Relaxed crystal structures

VFeAu (P4/nmm), relaxed in PBEsol:
{"group": "P4/nmm", "origin": 2, "cell": {"a": 2.761, "c": 10.668}, "sites": [["Fe", "2c", 0.25, 0.25, 0.0641], ["V", "2c", 0.25, 0.25, 0.7899], ["Au", "2c", 0.25, 0.25, 0.3931]]}

VFeAu (P4/nmm), relaxed in PBEsol:
{"group": "P4/nmm", "origin": 2, "cell": {"a": 3.076, "c": 8.606}, "sites": [["Fe", "2c", 0.25, 0.25, 0.0775], ["V", "2c", 0.25, 0.25, 0.7995], ["Au", "2c", 0.25, 0.25, 0.3916]]}

VCoAu (P4/nmm), relaxed in PBEsol:
{"group": "P4/nmm", "origin": 2, "cell": {"a": 3.071, "c": 8.487}, "sites": [["Co", "2c", 0.25, 0.25, 0.0762], ["V", "2c", 0.25, 0.25, 0.7985], ["Au", "2c", 0.25, 0.25, 0.3909]]}

VMnAu (P4/nmm), relaxed in PBEsol:
{"group": "P4/nmm", "origin": 2, "cell": {"a": 2.917, "c": 9.518}, "sites": [["Mn", "2c", 0.25, 0.25, 0.0824], ["V", "2c", 0.25, 0.25, 0.7991], ["Au", "2c", 0.25, 0.25, 0.3917]]}
